Relaxed structures from a DFT study of Mo(CO)6 adsorbed on β-Si3N4(0001) with 6.0 OH and 6.0 NH per nm²

They can include metastable forms and reference structures, such as a clean host or a free molecule. Learned potentials proposed many of the starting structures, and made any amorphous part.

A slab (C6H36MoN60O15Si45), relaxed in r2SCAN+rVV10 with the first 60 atoms held:
163
Lattice="13.1581 0 0 -6.5791 11.3953 0 0 0 29" pbc="T T F"
H 10.907 0.976 5
H 6.859 1.361 5
H 1.971 1.461 5
H 4.328 4.775 5
H 0.28 5.159 5
H 8.55 5.26 5
H -2.251 8.573 5
H 6.859 8.957 5
H 1.971 9.058 5
H 4.546 1.866 5.36
H -0.657 2.727 5.36
H 9.268 3.005 5.359
H -2.033 5.664 5.36
H 5.922 6.525 5.36
H 2.689 6.803 5.359
H 4.546 9.463 5.36
H -0.657 10.323 5.36
H -3.89 10.602 5.359
N 8.772 0 6.197
Si 10.487 0.212 6.197
Si 7.731 1.379 6.197
Si 1.52 2.207 6.197
N -0.203 2.392 6.197
N 4.609 2.426 6.197
N 8.752 2.779 6.197
N 2.193 3.798 6.197
Si 3.908 4.011 6.197
Si 1.152 5.177 6.197
Si 8.099 6.006 6.197
N -1.97 6.225 6.197
N 6.376 6.191 6.197
N 2.173 6.577 6.197
N -4.386 7.597 6.197
Si -2.672 7.809 6.197
Si 7.731 8.975 6.197
Si 1.52 9.804 6.197
N -0.203 9.989 6.197
N 4.609 10.023 6.197
N -4.406 10.375 6.197
N 4.386 0 7.649
N 10.985 1.02 7.649
N 1.97 1.372 7.649
N 6.782 1.406 7.649
Si 5.059 1.591 7.649
Si -1.152 2.42 7.649
Si 9.251 3.586 7.649
N -2.193 3.799 7.649
N 4.406 4.818 7.649
N 0.203 5.205 7.649
N 8.549 5.171 7.649
Si -1.52 5.389 7.649
Si 5.427 6.218 7.649
Si 2.672 7.384 7.649
N 4.386 7.597 7.649
N -2.173 8.617 7.649
N 1.97 8.969 7.649
N 6.782 9.003 7.649
Si 5.059 9.188 7.649
Si -1.152 10.017 7.649
Si -3.908 11.183 7.649
N 8.772 0 9.12
Si 10.493 0.199 9.099
Si 7.741 1.391 9.098
Si 1.504 2.21 9.098
N -0.222 2.399 9.101
N 4.614 2.409 9.1
N 8.767 2.792 9.101
N 2.193 3.799 9.12
Si 3.914 3.996 9.099
Si 1.161 5.189 9.098
Si 8.083 6.007 9.098
N -1.965 6.207 9.102
N 6.357 6.195 9.101
N 2.187 6.589 9.1
N 8.771 7.596 9.116
Si -2.667 7.795 9.098
Si 7.739 8.987 9.098
Si 1.504 9.806 9.097
N -0.221 9.992 9.099
N 4.614 10.005 9.101
N -4.394 10.387 9.098
N 1.943 1.375 10.547
N 6.801 1.43 10.55
N -2.166 8.591 10.548
N 1.944 8.974 10.547
N 6.799 9.026 10.55
N 10.996 0.994 10.551
Si 5.081 1.583 10.561
Si -1.165 2.406 10.565
Si 9.244 3.606 10.566
N 4.418 4.79 10.553
N 0.223 5.228 10.552
N 8.519 5.174 10.551
Si -1.499 5.389 10.568
Si 5.415 6.204 10.566
Si 2.666 7.405 10.562
Si 5.079 9.185 10.566
Si -1.165 9.999 10.563
Si -3.911 11.202 10.559
N -2.193 3.801 10.668
N 4.386 7.596 10.661
N -2.192 11.393 10.655
Si 10.472 0.219 12.019
Si 7.73 1.359 12.019
Si 1.538 2.213 12.016
N -0.166 2.419 11.97
N 4.567 2.434 11.968
N 8.757 2.735 11.971
Si 3.894 4.009 12.015
Si 1.158 5.154 12.015
Si 8.112 6.018 12.017
N 6.407 6.218 11.977
N -2 6.251 11.977
N 2.184 6.533 11.973
Si -2.691 7.822 12.015
Si 7.736 8.961 12.014
Si 1.533 9.82 12.011
N -0.165 10.014 11.959
N 4.569 10.039 11.972
N -4.394 10.332 11.963
N 8.774 0.002 12.146
N 2.196 3.795 12.142
N 8.771 7.597 12.129
H 4.103 1.812 12.631
H 9.526 2.643 12.635
H -0.473 3.126 12.637
H -2.462 5.632 12.644
H 2.966 6.435 12.62
H 6.099 6.93 12.641
H 4.123 9.415 12.644
H -3.625 10.242 12.627
H -0.499 10.678 12.655
H 1.873 0.429 13.235
H 5.261 5.208 13.235
H 1.879 8.028 13.189
O 10.927 1.088 13.324
O 6.753 1.323 13.325
O 2.061 1.378 13.315
H 11.847 1.39 13.258
H 6.025 1.961 13.254
H 8.449 4.242 13.252
O 4.357 4.862 13.328
O 0.186 5.113 13.328
O 8.641 5.191 13.321
H -0.529 5.766 13.274
O -2.282 8.698 13.33
O 6.783 8.926 13.332
O 2.045 8.979 13.312
H 6.037 9.542 13.283
H -1.339 8.89 13.406
O 4.427 7.604 14.446
O -0.075 7.606 15.153
C 3.726 7.25 15.28
O 2.244 3.707 15.517
C 0.847 7.255 15.734
C 2.335 4.757 15.947
Mo 2.492 6.64 16.782
C 2.638 8.512 17.614
C 4.146 6.018 17.84
O 2.719 9.556 18.065
C 1.274 6.041 18.334
O 5.066 5.675 18.42
O 0.604 5.715 19.198

A slab (C6H36MoN60O15Si45), relaxed in r2SCAN+rVV10 with the first 60 atoms held:
163
Lattice="13.1581 0 0 -6.5791 11.3953 0 0 0 29" pbc="T T F"
H 10.907 0.976 5
H 6.859 1.361 5
H 1.971 1.461 5
H 4.328 4.775 5
H 0.28 5.159 5
H 8.55 5.26 5
H -2.251 8.573 5
H 6.859 8.957 5
H 1.971 9.058 5
H 4.546 1.866 5.36
H -0.657 2.727 5.36
H 9.268 3.005 5.359
H -2.033 5.664 5.36
H 5.922 6.525 5.36
H 2.689 6.803 5.359
H 4.546 9.463 5.36
H -0.657 10.323 5.36
H -3.89 10.602 5.359
N 8.772 0 6.197
Si 10.487 0.212 6.197
Si 7.731 1.379 6.197
Si 1.52 2.207 6.197
N -0.203 2.392 6.197
N 4.609 2.426 6.197
N 8.752 2.779 6.197
N 2.193 3.798 6.197
Si 3.908 4.011 6.197
Si 1.152 5.177 6.197
Si 8.099 6.006 6.197
N -1.97 6.225 6.197
N 6.376 6.191 6.197
N 2.173 6.577 6.197
N -4.386 7.597 6.197
Si -2.672 7.809 6.197
Si 7.731 8.975 6.197
Si 1.52 9.804 6.197
N -0.203 9.989 6.197
N 4.609 10.023 6.197
N -4.406 10.375 6.197
N 4.386 0 7.649
N 10.985 1.02 7.649
N 1.97 1.372 7.649
N 6.782 1.406 7.649
Si 5.059 1.591 7.649
Si -1.152 2.42 7.649
Si 9.251 3.586 7.649
N -2.193 3.799 7.649
N 4.406 4.818 7.649
N 0.203 5.205 7.649
N 8.549 5.171 7.649
Si -1.52 5.389 7.649
Si 5.427 6.218 7.649
Si 2.672 7.384 7.649
N 4.386 7.597 7.649
N -2.173 8.617 7.649
N 1.97 8.969 7.649
N 6.782 9.003 7.649
Si 5.059 9.188 7.649
Si -1.152 10.017 7.649
Si -3.908 11.183 7.649
N 8.771 0 9.12
Si 10.493 0.195 9.098
Si 7.741 1.391 9.098
Si 1.502 2.207 9.095
N -0.222 2.394 9.099
N 4.613 2.412 9.102
N 8.765 2.791 9.098
N 2.19 3.796 9.121
Si 3.909 3.999 9.1
Si 1.16 5.189 9.096
Si 8.088 6.009 9.097
N -1.962 6.209 9.098
N 6.359 6.191 9.101
N 2.185 6.589 9.098
N -4.385 7.6 9.116
Si -2.665 7.796 9.099
Si 7.738 8.987 9.101
Si 1.504 9.807 9.098
N -0.222 9.997 9.1
N 4.614 10.002 9.103
N -4.392 10.386 9.098
N 10.993 0.991 10.549
N 1.94 1.37 10.544
N 0.219 5.224 10.547
N 8.555 5.186 10.538
N 6.8 1.432 10.55
Si 5.08 1.589 10.563
Si -1.169 2.399 10.56
Si 9.248 3.609 10.557
N 4.396 4.801 10.558
Si -1.502 5.382 10.559
Si 5.421 6.202 10.569
Si 2.665 7.405 10.559
N -2.158 8.59 10.551
N 1.938 8.973 10.551
N 6.801 9.024 10.555
Si 5.081 9.18 10.571
Si -1.164 10.004 10.565
Si -3.913 11.194 10.561
N 4.386 0.003 10.662
N -2.189 3.795 10.656
N 4.383 7.593 10.662
N 6.436 6.175 11.931
Si 10.467 0.22 12.017
Si 7.737 1.368 12.015
Si 1.525 2.213 12.001
N -0.174 2.413 11.967
N 4.564 2.445 11.976
N 8.765 2.737 11.959
Si 3.885 4.021 12.009
Si 1.146 5.155 12.011
Si 8.12 6.011 12.011
N -2.003 6.233 11.971
N 2.172 6.531 11.965
Si -2.681 7.81 12.016
Si 7.727 8.94 12.029
Si 1.533 9.817 12.018
N -0.171 10.023 11.973
N 4.571 10.044 11.972
N -4.396 10.325 11.973
N 8.769 0.002 12.145
N 2.184 3.79 12.146
N -4.376 7.592 12.139
H 4.089 1.811 12.619
H 9.528 2.658 12.63
H -0.483 3.121 12.632
H -2.485 5.614 12.623
H 2.951 6.449 12.616
H -3.609 10.21 12.614
H -0.481 10.731 12.639
H 4.14 9.422 12.654
H 5.974 6.426 12.797
H 1.906 0.403 13.133
H 6.024 1.978 13.216
H -0.564 5.747 13.236
H 1.855 8.031 13.229
H -1.32 9.008 13.249
O 10.908 1.094 13.324
O 2.048 1.359 13.293
O 6.763 1.356 13.322
H 11.839 1.364 13.287
H 8.423 4.252 13.273
O 4.354 4.922 13.305
O 0.174 5.119 13.323
O 8.653 5.192 13.321
O -2.224 8.662 13.328
O 2.049 8.978 13.32
H 6.083 9.601 13.322
O 6.787 8.938 13.357
H 3.894 4.686 14.12
O -2.118 11.296 14.523
O 0.042 0.092 15.344
C 3.829 0.187 15.432
O 2.793 3.668 15.614
C 0.983 0.344 15.939
C 2.724 2.648 16.134
Mo 2.681 0.807 17.003
C -3.893 10.298 17.808
C 4.378 1.267 18.069
O -3.884 9.244 18.24
C 1.511 1.519 18.545
O 5.322 1.525 18.655
O 0.863 1.931 19.387

A slab (C6H36MoN60O15Si45), relaxed in r2SCAN+rVV10 with the first 60 atoms held:
163
Lattice="13.1581 0 0 -6.5791 11.3953 0 0 0 29" pbc="T T F"
H 10.907 0.976 5
H 6.859 1.361 5
H 1.971 1.461 5
H 4.328 4.775 5
H 0.28 5.159 5
H 8.55 5.26 5
H -2.251 8.573 5
H 6.859 8.957 5
H 1.971 9.058 5
H 4.546 1.866 5.36
H -0.657 2.727 5.36
H 9.268 3.005 5.359
H -2.033 5.664 5.36
H 5.922 6.525 5.36
H 2.689 6.803 5.359
H 4.546 9.463 5.36
H -0.657 10.323 5.36
H -3.89 10.602 5.359
N 8.772 0 6.197
Si 10.487 0.212 6.197
Si 7.731 1.379 6.197
Si 1.52 2.207 6.197
N -0.203 2.392 6.197
N 4.609 2.426 6.197
N 8.752 2.779 6.197
N 2.193 3.798 6.197
Si 3.908 4.011 6.197
Si 1.152 5.177 6.197
Si 8.099 6.006 6.197
N -1.97 6.225 6.197
N 6.376 6.191 6.197
N 2.173 6.577 6.197
N -4.386 7.597 6.197
Si -2.672 7.809 6.197
Si 7.731 8.975 6.197
Si 1.52 9.804 6.197
N -0.203 9.989 6.197
N 4.609 10.023 6.197
N -4.406 10.375 6.197
N 4.386 0 7.649
N 10.985 1.02 7.649
N 1.97 1.372 7.649
N 6.782 1.406 7.649
Si 5.059 1.591 7.649
Si -1.152 2.42 7.649
Si 9.251 3.586 7.649
N -2.193 3.799 7.649
N 4.406 4.818 7.649
N 0.203 5.205 7.649
N 8.549 5.171 7.649
Si -1.52 5.389 7.649
Si 5.427 6.218 7.649
Si 2.672 7.384 7.649
N 4.386 7.597 7.649
N -2.173 8.617 7.649
N 1.97 8.969 7.649
N 6.782 9.003 7.649
Si 5.059 9.188 7.649
Si -1.152 10.017 7.649
Si -3.908 11.183 7.649
N 8.772 0 9.12
Si 10.492 0.198 9.099
Si 7.74 1.391 9.097
Si 1.503 2.209 9.099
N -0.222 2.397 9.1
N 4.613 2.408 9.1
N 8.764 2.792 9.099
N 2.193 3.798 9.12
Si 3.913 3.997 9.098
Si 1.161 5.189 9.098
Si 8.084 6.009 9.098
N -1.966 6.208 9.098
N 6.357 6.195 9.102
N 2.188 6.589 9.101
N -4.387 7.598 9.116
Si -2.666 7.796 9.098
Si 7.74 8.989 9.098
Si 1.504 9.806 9.099
N -0.221 9.994 9.101
N 4.613 10.004 9.101
N -4.393 10.389 9.101
N 10.996 0.992 10.55
N 6.799 1.426 10.547
N 0.219 5.227 10.546
N 8.523 5.178 10.548
N -2.163 8.591 10.549
N 1.939 1.376 10.552
Si 5.079 1.585 10.562
Si -1.17 2.406 10.561
Si 9.241 3.606 10.564
N 4.416 4.79 10.552
Si -1.502 5.384 10.559
Si 5.416 6.2 10.568
Si 2.666 7.403 10.565
N 1.942 8.972 10.551
N 6.8 9.027 10.55
Si 5.079 9.184 10.566
Si -1.165 10.001 10.565
Si -3.914 11.201 10.566
N 4.385 0 10.661
N 10.962 3.799 10.656
N 4.388 7.595 10.667
Si 10.469 0.224 12.019
Si 7.736 1.358 12.011
Si 1.525 2.22 12.015
N -0.176 2.425 11.968
N 4.565 2.44 11.973
N 8.752 2.733 11.959
Si 3.884 4.017 12.014
Si 1.147 5.159 12.015
Si 8.119 6.016 12.015
N -2.014 6.237 11.963
N 6.413 6.204 11.977
N 2.177 6.531 11.969
Si -2.688 7.814 12.014
Si 7.734 8.958 12.017
Si 1.533 9.813 12.019
N -0.17 10.015 11.972
N 4.568 10.042 11.971
N -4.398 10.335 11.977
N 2.188 3.798 12.141
N -4.386 7.599 12.128
N 2.194 11.392 12.145
H 4.089 1.812 12.621
H -0.482 3.137 12.631
H -2.477 5.616 12.627
H 2.943 6.443 12.636
H 6.109 6.915 12.643
H 4.104 9.421 12.634
H -3.628 10.245 12.641
H -0.487 10.714 12.644
H 9.492 2.693 12.658
H 1.881 0.438 13.237
H 6.011 1.954 13.19
H -0.567 5.762 13.23
O 10.927 1.087 13.325
O 6.751 1.333 13.311
O 2.034 1.394 13.327
H 11.843 1.399 13.254
O 4.335 4.881 13.326
O 0.161 5.124 13.313
H 5.258 5.175 13.268
O 8.674 5.227 13.33
H 1.86 8.037 13.257
O -2.242 8.659 13.331
O 6.753 8.913 13.321
H -1.335 8.995 13.282
O 2.058 8.984 13.323
H 6.027 9.553 13.252
H 8.362 4.318 13.418
O -2.212 11.366 14.498
O 6.632 3.855 15.139
C 4.4 0.771 15.317
O 2.072 3.845 15.464
C 5.854 3.255 15.725
C 2.935 3.248 15.905
Mo 4.471 2.185 16.785
C 5.987 1.138 17.692
C 3.073 1.115 17.854
O 6.83 0.556 18.194
C 4.545 3.598 18.284
O 2.295 0.522 18.44
O 4.588 4.38 19.113
